Relaxed structures from a DFT study of interstitial H at the coherent twin boundary on (111) in Ge (Fd-3m)

They can include metastable forms, forms that only their symmetry keeps from distorting, and reference structures, such as a clean host or a free molecule. Many lattices were held, and may come from another functional. Learned potentials proposed many of the starting structures, and made any amorphous part.

A periodic cell with the fault and a point defect at one site (240 Ge and 1 H atoms, charge +1), relaxed in r2SCAN:
241
Lattice="12.0491 -6.9566 0 0 13.9131 0 0 0 32.8123" pbc="T T T"
H 0.013 0.009 1.22
Ge 6.022 -3.473 2.448
Ge 8.034 0.003 2.449
Ge 6.03 3.483 2.448
Ge 0.002 6.954 2.448
Ge 4.018 6.96 2.449
Ge 10.025 -3.473 2.45
Ge 4.028 0.016 2.45
Ge 2.026 3.483 2.45
Ge 10.049 3.465 2.45
Ge 8.023 6.973 2.45
Ge 2.003 10.422 2.45
Ge 0.002 0.003 2.882
Ge 8.026 -4.63 3.283
Ge 2.079 -1.197 3.334
Ge 6.029 -1.157 3.274
Ge 10.043 -1.154 3.274
Ge 4.027 2.327 3.283
Ge 8.032 2.32 3.274
Ge 0.001 2.402 3.334
Ge 2.011 5.803 3.274
Ge 6.024 5.799 3.274
Ge 9.974 5.76 3.332
Ge 0.002 9.268 3.283
Ge 4.021 9.277 3.274
Ge 8.029 -4.634 5.738
Ge 6.026 -1.157 5.731
Ge 10.04 -1.157 5.731
Ge 4.021 2.323 5.738
Ge 8.034 2.319 5.732
Ge 2.01 5.799 5.731
Ge 6.024 5.8 5.732
Ge 0.001 9.273 5.738
Ge 4.017 9.276 5.732
Ge 2.026 -1.168 5.785
Ge 0 2.341 5.785
Ge 10.024 5.788 5.784
Ge 10.035 -5.791 6.569
Ge 4.037 -2.328 6.579
Ge 8.035 -2.314 6.556
Ge 2.017 1.166 6.569
Ge 6.028 1.16 6.556
Ge 10.04 1.161 6.556
Ge 4.017 4.642 6.556
Ge 8.014 4.628 6.579
Ge 0.001 4.663 6.579
Ge 2.012 8.117 6.556
Ge 6.024 8.117 6.557
Ge 0.001 11.588 6.569
Ge 10.04 -5.795 9.045
Ge 8.035 -2.317 9.035
Ge 2.011 1.162 9.046
Ge 6.026 1.16 9.035
Ge 10.041 1.161 9.035
Ge 4.016 4.64 9.035
Ge 2.01 8.118 9.035
Ge 6.026 8.116 9.036
Ge 0.001 11.594 9.045
Ge 4.024 -2.321 9.052
Ge 0.001 4.647 9.052
Ge 8.027 4.635 9.052
Ge 8.03 -4.635 9.858
Ge 2.011 -1.16 9.859
Ge 6.029 -1.157 9.861
Ge 10.037 -1.155 9.861
Ge 0 2.323 9.859
Ge 4.019 2.321 9.858
Ge 8.032 2.315 9.861
Ge 2.012 5.802 9.861
Ge 6.02 5.799 9.861
Ge 10.038 5.797 9.859
Ge 0 9.273 9.858
Ge 4.017 9.272 9.861
Ge 8.033 -4.636 12.312
Ge 2.01 -1.158 12.313
Ge 6.027 -1.157 12.314
Ge 10.041 -1.157 12.314
Ge 0.001 2.321 12.313
Ge 4.019 2.321 12.312
Ge 8.034 2.318 12.314
Ge 2.011 5.8 12.314
Ge 6.024 5.8 12.314
Ge 10.041 5.798 12.313
Ge 0.001 9.276 12.312
Ge 4.018 9.275 12.314
Ge 6.025 -3.477 13.126
Ge 10.041 -3.477 13.126
Ge 0 0.001 13.126
Ge 4.017 0.002 13.126
Ge 8.033 0.001 13.131
Ge 2.009 3.48 13.126
Ge 6.026 3.48 13.126
Ge 10.042 3.478 13.126
Ge 0.001 6.957 13.126
Ge 4.017 6.958 13.131
Ge 8.032 6.958 13.126
Ge 2.009 10.435 13.126
Ge 6.025 -3.477 15.582
Ge 10.042 -3.477 15.583
Ge 0.001 0.001 15.583
Ge 4.017 0.002 15.583
Ge 8.033 0.001 15.586
Ge 2.009 3.479 15.583
Ge 6.026 3.48 15.583
Ge 10.042 3.48 15.582
Ge 0.001 6.958 15.582
Ge 4.017 6.958 15.586
Ge 8.034 6.958 15.582
Ge 2.009 10.436 15.583
Ge 10.041 -5.796 16.397
Ge 4.016 -2.318 16.397
Ge 8.033 -2.318 16.397
Ge 2.008 1.16 16.398
Ge 6.024 1.161 16.398
Ge 10.042 1.16 16.397
Ge 0 4.638 16.397
Ge 4.017 4.638 16.398
Ge 8.033 4.639 16.397
Ge 2.008 8.117 16.398
Ge 6.025 8.117 16.397
Ge 0 11.595 16.397
Ge 10.042 -5.795 18.854
Ge 4.017 -2.317 18.854
Ge 8.033 -2.317 18.853
Ge 2.009 1.161 18.854
Ge 6.025 1.162 18.854
Ge 10.042 1.161 18.853
Ge 0.001 4.639 18.854
Ge 4.017 4.639 18.854
Ge 8.034 4.64 18.853
Ge 2.008 8.118 18.854
Ge 6.026 8.118 18.853
Ge 0.001 11.596 18.854
Ge 8.033 -4.636 19.668
Ge 2.008 -1.158 19.668
Ge 6.025 -1.158 19.666
Ge 10.041 -1.158 19.666
Ge 0 2.32 19.668
Ge 4.017 2.32 19.669
Ge 8.033 2.32 19.666
Ge 2.009 5.798 19.666
Ge 6.024 5.799 19.666
Ge 10.041 5.799 19.668
Ge 0 9.277 19.668
Ge 4.016 9.276 19.666
Ge 8.033 -4.635 22.122
Ge 2.01 -1.157 22.122
Ge 6.026 -1.156 22.12
Ge 10.041 -1.157 22.119
Ge 0.002 2.321 22.122
Ge 4.019 2.322 22.122
Ge 8.035 2.32 22.119
Ge 2.011 5.799 22.12
Ge 6.026 5.8 22.12
Ge 10.042 5.799 22.122
Ge 0.001 9.276 22.122
Ge 4.017 9.277 22.12
Ge 6.022 -3.475 22.937
Ge 10.041 -3.476 22.938
Ge 0 0.002 22.94
Ge 4.018 0.002 22.939
Ge 8.033 0.002 22.94
Ge 2.009 3.481 22.939
Ge 6.028 3.482 22.937
Ge 10.041 3.479 22.938
Ge 0.001 6.955 22.937
Ge 4.017 6.958 22.94
Ge 8.032 6.959 22.938
Ge 2.009 10.436 22.939
Ge 6.019 -3.472 25.412
Ge 10.04 -3.474 25.415
Ge 0.001 0.002 25.417
Ge 4.02 0.003 25.416
Ge 8.034 0.002 25.418
Ge 2.011 3.483 25.416
Ge 6.032 3.484 25.412
Ge 10.041 3.477 25.415
Ge 0.001 6.952 25.413
Ge 4.017 6.959 25.418
Ge 8.03 6.959 25.415
Ge 2.01 10.434 25.415
Ge 8.028 -4.631 26.224
Ge 2.012 -1.158 26.23
Ge 6.027 -1.156 26.239
Ge 10.042 -1.156 26.239
Ge 0.002 2.324 26.23
Ge 4.025 2.326 26.224
Ge 8.035 2.32 26.239
Ge 2.011 5.8 26.239
Ge 6.026 5.801 26.24
Ge 10.04 5.798 26.23
Ge 0.002 9.27 26.224
Ge 4.018 9.277 26.239
Ge 8.014 -4.624 28.673
Ge 2.016 -1.161 28.683
Ge 6.027 -1.155 28.695
Ge 10.04 -1.156 28.695
Ge 0.001 2.33 28.683
Ge 4.038 2.333 28.673
Ge 8.034 2.319 28.695
Ge 2.011 5.8 28.695
Ge 6.023 5.801 28.695
Ge 10.034 5.795 28.683
Ge 0.001 9.255 28.674
Ge 4.017 9.276 28.695
Ge 10.025 -5.785 29.463
Ge 4.022 -2.318 29.51
Ge 8.035 -2.314 29.516
Ge 2.028 1.173 29.461
Ge 6.028 1.161 29.516
Ge 10.041 1.162 29.516
Ge 0.002 4.645 29.51
Ge 4.018 4.642 29.516
Ge 8.03 4.638 29.51
Ge 2.012 8.118 29.516
Ge 6.025 8.118 29.516
Ge 0.001 11.577 29.463
Ge 9.973 -5.755 31.918
Ge 2.078 1.202 31.915
Ge 0.001 11.518 31.918
Ge 4.026 -2.321 31.968
Ge 8.032 -2.314 31.976
Ge 6.028 1.163 31.977
Ge 10.041 1.159 31.976
Ge 4.019 4.642 31.977
Ge 8.025 4.635 31.968
Ge 0.001 4.65 31.968
Ge 2.01 8.116 31.976
Ge 6.023 8.12 31.977
Ge 0.002 0.003 32.371
Ge 6.031 -3.477 32.803
Ge 10.049 -3.46 32.801
Ge 4.028 -0.01 32.801
Ge 8.034 0.004 32.802
Ge 2.003 3.496 32.801
Ge 6.022 3.479 32.803
Ge 10.026 3.479 32.801
Ge 8.024 6.946 32.801
Ge 0.002 6.965 32.803
Ge 4.018 6.96 32.802
Ge 2.027 10.436 32.801

A periodic cell with the fault and a point defect at one site (240 Ge and 1 H atoms, charge +1), relaxed in r2SCAN:
241
Lattice="12.0491 -6.9566 0 0 13.9131 0 0 0 32.8123" pbc="T T T"
Ge 2.357 3.672 2.302
Ge 9.949 -3.46 2.428
Ge 4.015 -0.016 2.434
Ge 8.027 -0.012 2.441
Ge 12.037 -0.001 2.433
Ge 10.04 3.445 2.44
Ge 6.077 3.482 2.436
Ge 8.025 6.947 2.441
Ge 12.019 6.854 2.431
Ge 4.045 6.987 2.436
Ge 2.003 10.428 2.441
Ge 6.002 10.44 2.439
H 1.015 2.852 2.832
Ge 6.023 -1.165 3.274
Ge 10.037 -1.156 3.283
Ge 4.11 2.288 3.286
Ge 8.051 2.296 3.275
Ge 10.002 5.747 3.279
Ge 6.026 5.794 3.274
Ge 2.026 5.879 3.288
Ge 0.002 9.269 3.274
Ge 4.011 9.291 3.275
Ge 7.98 9.26 3.278
Ge 2.014 12.741 3.283
Ge 11.697 -4.849 3.414
Ge 6.013 -1.17 5.729
Ge 10.023 -1.164 5.735
Ge 4.011 2.319 5.74
Ge 8.023 2.307 5.73
Ge 12.038 2.308 5.729
Ge 2.008 5.786 5.742
Ge 6.022 5.792 5.729
Ge 10.028 5.776 5.735
Ge 4.005 9.266 5.73
Ge 8.013 9.269 5.735
Ge 1.999 12.734 5.735
Ge 12.019 -4.66 5.82
Ge 8.02 -2.327 6.558
Ge 12.034 -2.311 6.555
Ge 2.011 1.137 6.554
Ge 6.017 1.147 6.556
Ge 10.031 1.155 6.558
Ge 4.019 4.636 6.56
Ge 8.021 4.623 6.559
Ge 12.039 4.625 6.558
Ge 1.997 8.11 6.557
Ge 6.01 8.108 6.558
Ge 9.997 8.087 6.588
Ge 4.011 11.582 6.557
Ge 8.024 -2.325 9.036
Ge 12.042 -2.324 9.037
Ge 2.002 1.153 9.036
Ge 6.017 1.152 9.035
Ge 10.033 1.153 9.035
Ge 4.009 4.632 9.038
Ge 8.022 4.628 9.037
Ge 12.041 4.631 9.036
Ge 2 8.11 9.035
Ge 6.013 8.109 9.036
Ge 4.009 11.588 9.035
Ge 10.021 8.102 9.06
Ge 12.039 -4.646 9.853
Ge 6.015 -1.167 9.856
Ge 10.031 -1.165 9.855
Ge 4.01 2.312 9.856
Ge 8.024 2.31 9.857
Ge 12.04 2.312 9.856
Ge 2 5.792 9.856
Ge 6.016 5.791 9.858
Ge 10.03 5.781 9.863
Ge 4.006 9.269 9.856
Ge 8.015 9.271 9.863
Ge 2 12.746 9.855
Ge 12.042 -4.642 12.309
Ge 6.017 -1.164 12.311
Ge 10.034 -1.165 12.311
Ge 4.009 2.314 12.311
Ge 8.026 2.313 12.311
Ge 12.042 2.314 12.311
Ge 2.001 5.792 12.311
Ge 6.017 5.792 12.312
Ge 10.033 5.789 12.316
Ge 4.008 9.271 12.311
Ge 8.022 9.272 12.317
Ge 2.001 12.75 12.31
Ge 10.033 -3.484 13.126
Ge 4.009 -0.005 13.126
Ge 8.025 -0.006 13.126
Ge 12.041 -0.005 13.126
Ge 2.001 3.473 13.126
Ge 6.017 3.473 13.126
Ge 10.033 3.471 13.129
Ge 4.008 6.952 13.126
Ge 8.024 6.951 13.127
Ge 12.041 6.951 13.126
Ge 2 10.431 13.126
Ge 6.014 10.431 13.129
Ge 10.036 -3.482 15.583
Ge 4.011 -0.004 15.584
Ge 8.028 -0.005 15.584
Ge 12.044 -0.004 15.583
Ge 2.002 3.474 15.584
Ge 6.019 3.474 15.584
Ge 10.036 3.473 15.586
Ge 4.01 6.953 15.584
Ge 8.027 6.952 15.585
Ge 12.044 6.953 15.583
Ge 2.003 10.431 15.584
Ge 6.018 10.431 15.586
Ge 8.027 -2.324 16.399
Ge 12.043 -2.323 16.4
Ge 2.002 1.155 16.4
Ge 6.019 1.155 16.399
Ge 10.035 1.154 16.4
Ge 4.01 4.633 16.399
Ge 8.027 4.633 16.4
Ge 12.043 4.633 16.399
Ge 2.002 8.112 16.399
Ge 6.018 8.111 16.4
Ge 10.035 8.112 16.399
Ge 4.009 11.591 16.4
Ge 8.028 -2.323 18.856
Ge 12.045 -2.323 18.857
Ge 2.004 1.155 18.857
Ge 6.02 1.155 18.857
Ge 10.037 1.155 18.857
Ge 4.012 4.633 18.857
Ge 8.028 4.633 18.857
Ge 12.045 4.633 18.856
Ge 2.004 8.112 18.857
Ge 6.02 8.112 18.857
Ge 10.037 8.112 18.857
Ge 4.012 11.59 18.857
Ge 12.044 -4.642 19.672
Ge 6.02 -1.164 19.671
Ge 10.036 -1.164 19.672
Ge 4.011 2.314 19.672
Ge 8.028 2.314 19.671
Ge 12.044 2.314 19.671
Ge 2.003 5.792 19.672
Ge 6.02 5.792 19.672
Ge 10.037 5.792 19.67
Ge 4.011 9.271 19.672
Ge 8.028 9.271 19.67
Ge 2.003 12.749 19.672
Ge 12.047 -4.641 22.127
Ge 6.023 -1.163 22.126
Ge 10.039 -1.163 22.127
Ge 4.014 2.315 22.127
Ge 8.031 2.315 22.126
Ge 12.047 2.315 22.126
Ge 2.006 5.793 22.127
Ge 6.023 5.793 22.127
Ge 10.04 5.793 22.125
Ge 4.014 9.272 22.126
Ge 8.031 9.273 22.125
Ge 2.006 12.75 22.127
Ge 10.038 -3.482 22.945
Ge 4.014 -0.005 22.945
Ge 8.03 -0.004 22.945
Ge 12.046 -0.004 22.945
Ge 2.005 3.474 22.946
Ge 6.022 3.473 22.945
Ge 10.038 3.474 22.945
Ge 4.013 6.952 22.945
Ge 8.032 6.953 22.941
Ge 12.047 6.952 22.945
Ge 2.006 10.431 22.946
Ge 6.022 10.43 22.945
Ge 10.041 -3.482 25.423
Ge 4.017 -0.005 25.423
Ge 8.032 -0.004 25.423
Ge 2.008 3.474 25.424
Ge 6.024 3.474 25.423
Ge 10.041 3.474 25.422
Ge -0.001 6.954 25.423
Ge 4.016 6.953 25.423
Ge 8.037 6.955 25.417
Ge 2.008 10.431 25.424
Ge 6.024 10.431 25.423
Ge 0.001 13.909 25.423
Ge 6.026 -1.163 26.243
Ge 10.042 -1.163 26.242
Ge 0.001 2.315 26.243
Ge 4.017 2.314 26.242
Ge 8.034 2.315 26.242
Ge 2.008 5.794 26.242
Ge 6.03 5.796 26.232
Ge 10.043 5.794 26.241
Ge 0.001 9.272 26.243
Ge 4.017 9.272 26.242
Ge 8.034 9.272 26.241
Ge 2.01 12.75 26.242
Ge 8.035 -4.64 28.695
Ge 6.026 -1.164 28.698
Ge 10.042 -1.162 28.697
Ge 0.001 2.314 28.699
Ge 4.02 2.313 28.698
Ge 8.035 2.315 28.696
Ge 2.01 5.796 28.697
Ge 6.039 5.8 28.684
Ge 10.045 5.792 28.695
Ge 0.001 9.272 28.698
Ge 4.018 9.272 28.697
Ge 2.011 12.748 28.697
Ge 8.036 -2.322 29.513
Ge 2.009 1.155 29.513
Ge 6.029 1.155 29.513
Ge 10.043 1.156 29.514
Ge 0.001 4.634 29.512
Ge 4.033 4.642 29.485
Ge 8.039 4.635 29.511
Ge 2.011 8.114 29.513
Ge 6.029 8.115 29.511
Ge 10.042 8.111 29.511
Ge 0.004 11.591 29.514
Ge 4.019 11.59 29.514
Ge 4.06 4.658 31.936
Ge 8.036 -2.319 31.971
Ge 12.044 -2.309 31.973
Ge 2.019 1.142 31.974
Ge 6.033 1.155 31.971
Ge 10.041 1.159 31.971
Ge 8.043 4.635 31.969
Ge 2.012 8.118 31.971
Ge 6.031 8.118 31.969
Ge 10.034 8.106 31.969
Ge 0.006 11.589 31.972
Ge 4.021 11.587 31.971
Ge 2.041 3.492 32.701
Ge 6.03 -3.479 32.794
Ge 10.044 -3.49 32.783
Ge 4.029 -0.008 32.791
Ge 8.039 -0.003 32.796
Ge 6.041 3.473 32.789
Ge 10.047 3.476 32.794
Ge 0.003 6.964 32.79
Ge 4.024 6.965 32.789
Ge 8.03 6.95 32.795
Ge 12.044 6.956 32.786
Ge 2.014 10.434 32.796

A periodic cell with the fault and a point defect at one site (240 Ge and 1 H atoms, charge +1), relaxed in r2SCAN:
241
Lattice="12.0491 -6.9566 0 0 13.9131 0 0 0 32.8123" pbc="T T T"
Ge 6.026 -3.479 2.441
Ge 10.04 -3.475 2.441
Ge 4.018 -0.078 2.383
Ge 8.044 -0.003 2.434
Ge 1.941 3.52 2.38
Ge 6.095 3.52 2.382
Ge 10.046 3.482 2.441
Ge 0 6.96 2.441
Ge 4.019 6.968 2.434
Ge 8.037 6.96 2.442
Ge 12.042 6.954 2.434
Ge 2.01 10.434 2.442
Ge 4.018 2.321 2.833
Ge 8.035 -4.635 3.265
Ge 12.042 -4.648 3.266
Ge 6.044 -1.16 3.265
Ge 10.048 -1.16 3.268
Ge 8.046 2.308 3.265
Ge 2.017 5.815 3.265
Ge 6.021 5.815 3.265
Ge 10.039 5.797 3.269
Ge 0.003 9.278 3.265
Ge 4.019 9.283 3.269
Ge 1.994 12.754 3.266
H 4.002 2.334 4.495
Ge 8.034 -4.636 5.721
Ge 12.04 -4.622 5.724
Ge 6.019 -1.175 5.724
Ge 10.038 -1.155 5.724
Ge 8.045 2.334 5.724
Ge 1.993 5.8 5.724
Ge 6.043 5.8 5.724
Ge 10.047 5.801 5.724
Ge 0.002 9.277 5.72
Ge 4.018 9.271 5.724
Ge 2.017 12.74 5.724
Ge 4.018 2.32 6.152
Ge 10.04 -5.795 6.551
Ge 8.036 -2.32 6.551
Ge 12.043 -2.312 6.562
Ge 1.941 1.122 6.611
Ge 6.097 1.121 6.608
Ge 10.047 1.162 6.551
Ge 8.044 4.645 6.562
Ge 4.019 4.72 6.61
Ge 2.009 8.12 6.551
Ge 6.029 8.12 6.551
Ge 0.002 11.594 6.552
Ge 4.019 11.586 6.562
Ge 10.04 -5.796 9.032
Ge 4.018 -2.318 9.041
Ge 8.036 -2.319 9.032
Ge 10.045 1.16 9.032
Ge 0.001 4.64 9.041
Ge 8.035 4.64 9.041
Ge 2.009 8.12 9.032
Ge 6.027 8.12 9.032
Ge 0 11.594 9.033
Ge 1.992 1.151 9.087
Ge 6.044 1.151 9.084
Ge 4.018 4.661 9.086
Ge 8.033 -4.636 9.855
Ge 12.035 -4.631 9.874
Ge 6.028 -1.173 9.873
Ge 10.04 -1.157 9.858
Ge 4.017 2.32 9.869
Ge 8.048 2.325 9.873
Ge 1.997 5.809 9.874
Ge 6.038 5.809 9.874
Ge 10.044 5.8 9.857
Ge 0 9.277 9.855
Ge 4.017 9.274 9.857
Ge 2.006 12.739 9.874
Ge 8.034 -4.635 12.312
Ge 12.045 -4.634 12.326
Ge 6.027 -1.163 12.325
Ge 10.042 -1.157 12.314
Ge 4.018 2.321 12.325
Ge 8.04 2.323 12.325
Ge 2.005 5.803 12.326
Ge 6.031 5.803 12.325
Ge 10.043 5.8 12.314
Ge 0.002 9.278 12.312
Ge 4.018 9.277 12.314
Ge 2.008 12.75 12.326
Ge 10.037 -3.474 13.135
Ge -0.001 0.001 13.134
Ge 4.017 -0.001 13.133
Ge 8.035 0.001 13.133
Ge 12.045 0.005 13.135
Ge 2.006 3.482 13.133
Ge 6.028 3.482 13.133
Ge 10.047 3.482 13.134
Ge 4.017 6.96 13.133
Ge 8.038 6.961 13.134
Ge 2.009 10.431 13.135
Ge 6.026 10.431 13.134
Ge 6.026 -3.478 15.59
Ge 10.039 -3.475 15.591
Ge 0 0.002 15.59
Ge 4.017 0.001 15.59
Ge 8.034 0.002 15.59
Ge 2.008 3.48 15.59
Ge 6.026 3.481 15.59
Ge 10.044 3.482 15.59
Ge -0.001 6.96 15.59
Ge 4.017 6.959 15.59
Ge 8.036 6.96 15.59
Ge 2.009 10.434 15.591
Ge 10.042 -5.794 16.405
Ge 4.016 -2.319 16.403
Ge 8.031 -2.316 16.405
Ge 2.008 1.161 16.404
Ge 6.025 1.161 16.404
Ge 10.04 1.162 16.405
Ge -0.001 4.64 16.403
Ge 4.016 4.639 16.404
Ge 8.034 4.64 16.403
Ge 2.008 8.116 16.406
Ge 6.025 8.116 16.405
Ge 0.002 11.596 16.405
Ge 10.042 -5.794 18.861
Ge 4.017 -2.317 18.86
Ge 8.033 -2.316 18.861
Ge 2.009 1.162 18.86
Ge 6.025 1.162 18.86
Ge 10.041 1.162 18.861
Ge 0 4.64 18.86
Ge 4.017 4.64 18.86
Ge 8.034 4.64 18.859
Ge 2.009 8.117 18.862
Ge 6.026 8.117 18.861
Ge 0.002 11.597 18.861
Ge 8.033 -4.636 19.674
Ge 2.009 -1.158 19.674
Ge 6.024 -1.157 19.674
Ge 10.041 -1.157 19.674
Ge 0 2.322 19.674
Ge 4.016 2.321 19.674
Ge 8.033 2.322 19.674
Ge 2.008 5.798 19.674
Ge 6.025 5.798 19.674
Ge 10.041 5.799 19.674
Ge 0 9.277 19.674
Ge 4.017 9.277 19.674
Ge 8.035 -4.635 22.128
Ge 2.011 -1.157 22.128
Ge 6.026 -1.157 22.128
Ge 10.042 -1.156 22.127
Ge 0.002 2.323 22.128
Ge 4.018 2.322 22.128
Ge 8.034 2.323 22.128
Ge 2.009 5.799 22.128
Ge 6.027 5.799 22.128
Ge 10.043 5.8 22.128
Ge 0.002 9.278 22.128
Ge 4.018 9.278 22.128
Ge 6.025 -3.476 22.946
Ge 10.041 -3.476 22.946
Ge 0.002 0.003 22.943
Ge 4.017 0.002 22.947
Ge 8.033 0.003 22.944
Ge 2.009 3.481 22.947
Ge 6.025 3.481 22.947
Ge 10.042 3.481 22.946
Ge 0 6.959 22.946
Ge 4.017 6.958 22.944
Ge 8.034 6.959 22.946
Ge 2.009 10.437 22.946
Ge 6.026 -3.477 25.423
Ge 10.041 -3.475 25.422
Ge 0.003 0.003 25.419
Ge 4.017 0.002 25.424
Ge 8.032 0.004 25.419
Ge 2.009 3.481 25.424
Ge 6.026 3.481 25.424
Ge 10.043 3.481 25.423
Ge 0 6.959 25.423
Ge 4.018 6.957 25.42
Ge 8.035 6.96 25.423
Ge 2.009 10.436 25.422
Ge 8.035 -4.635 26.242
Ge 2.01 -1.158 26.239
Ge 6.027 -1.157 26.24
Ge 10.04 -1.155 26.237
Ge 0.001 2.322 26.24
Ge 4.018 2.322 26.241
Ge 8.036 2.322 26.24
Ge 2.01 5.801 26.24
Ge 6.027 5.801 26.24
Ge 10.046 5.802 26.238
Ge 0.002 9.278 26.242
Ge 4.018 9.275 26.238
Ge 8.034 -4.635 28.697
Ge 12.047 -4.635 28.693
Ge 2.008 -1.16 28.693
Ge 6.027 -1.16 28.693
Ge 10.036 -1.153 28.69
Ge 4.017 2.321 28.695
Ge 8.037 2.322 28.694
Ge 2.007 5.802 28.693
Ge 6.028 5.802 28.693
Ge 10.048 5.803 28.691
Ge 0.001 9.278 28.697
Ge 4.018 9.271 28.69
Ge 10.042 -5.794 29.513
Ge 8.035 -2.317 29.513
Ge 12.044 -2.312 29.497
Ge 2.008 1.161 29.503
Ge 6.029 1.161 29.504
Ge 10.044 1.163 29.513
Ge 4.018 4.643 29.503
Ge 8.041 4.645 29.497
Ge 2.009 8.119 29.514
Ge 6.028 8.119 29.513
Ge 0.002 11.596 29.513
Ge 4.018 11.59 29.497
Ge 12.031 -2.305 31.949
Ge 8.054 4.652 31.95
Ge 4.018 11.574 31.95
Ge 10.04 -5.793 31.972
Ge 8.034 -2.318 31.972
Ge 2.002 1.157 31.959
Ge 6.034 1.157 31.96
Ge 10.044 1.163 31.972
Ge 4.018 4.649 31.959
Ge 2.008 8.12 31.972
Ge 6.028 8.119 31.972
Ge 0.002 11.594 31.972
Ge 4.018 -0.017 32.74
Ge 1.992 3.491 32.738
Ge 6.045 3.491 32.739
Ge 12.047 -6.956 32.788
Ge 6.028 -3.476 32.793
Ge 10.042 -3.476 32.793
Ge 8.039 0.001 32.788
Ge 10.045 3.48 32.793
Ge 0.003 6.961 32.793
Ge 4.019 6.964 32.788
Ge 8.035 6.961 32.793
Ge 2.009 10.437 32.793
